Relaxed structures from a DFT study of the gas-phase reaction Si(CH3)3(NHSi(CH3)3) + B(OH)(OSiH3)2 → Si(CH3)3(OB(OSiH3)2) + Si(CH3)3(NH2); second reactant: a molecular model of boron's hydroxyl, surface modeled: silica

They can include metastable forms and fragments. Learned potentials proposed many of the starting structures.

A free molecule (1 B, 3 C, 15 H, 3 O and 3 Si atoms, singlet), relaxed in ωB97X-D3(BJ):
25
pbc="F F F"
C 0.862 -2.8 0.9
H 0.338 -3.767 0.967
H 1.73 -2.928 0.235
H 1.237 -2.545 1.904
Si -0.275 -1.473 0.258
C -0.863 -1.866 -1.465
H -1.509 -1.062 -1.85
H -1.441 -2.804 -1.475
H -0.013 -1.986 -2.156
C -1.714 -1.202 1.41
H -2.361 -0.392 1.041
H -1.367 -0.933 2.421
H -2.323 -2.116 1.494
O 0.654 -0.078 0.212
B 0.33 1.183 -0.176
O -0.93 1.49 -0.625
Si -1.464 2.975 -1.131
H -1.355 3.972 -0.038
H -0.69 3.435 -2.311
H -2.888 2.8 -1.506
O 1.276 2.179 -0.121
Si 2.842 2.001 0.393
H 2.88 1.55 1.806
H 3.476 3.336 0.278
H 3.566 1.029 -0.463

The reactants' complex (1 B, 6 C, 26 H, 1 N, 3 O and 4 Si atoms, singlet), relaxed in ωB97X-D3(BJ):
41
pbc="F F F"
C -2.492 0.015 1.638
H -2.416 -1.017 1.259
H -2.074 0.034 2.656
H -3.561 0.273 1.711
Si -1.617 1.209 0.5
C -2.386 1.147 -1.202
H -2.323 0.131 -1.623
H -3.45 1.432 -1.164
H -1.878 1.835 -1.898
C -1.75 2.939 1.205
H -2.806 3.237 1.305
H -1.29 3.004 2.204
H -1.249 3.673 0.553
N 0.052 0.725 0.3
H 0.345 0.767 -0.672
Si 1.385 0.936 1.406
C 0.792 0.523 3.129
H 1.627 0.605 3.842
H 0.401 -0.505 3.181
H 0 1.21 3.467
C 2.034 2.691 1.369
H 2.367 2.965 0.354
H 2.896 2.808 2.046
H 1.26 3.412 1.675
C 2.744 -0.233 0.878
H 3.644 -0.104 1.5
H 2.418 -1.282 0.958
H 3.031 -0.049 -0.171
O -0.129 -2.022 -0.352
H -0.096 -1.111 0.026
B 0.23 -2.038 -1.661
O 0.243 -3.222 -2.357
Si -0.142 -4.724 -1.771
H 0.769 -5.102 -0.663
H 0.026 -5.67 -2.9
H -1.549 -4.756 -1.3
O 0.582 -0.88 -2.325
Si 0.996 -0.762 -3.925
H 1.271 0.675 -4.17
H -0.12 -1.211 -4.793
H 2.215 -1.557 -4.216
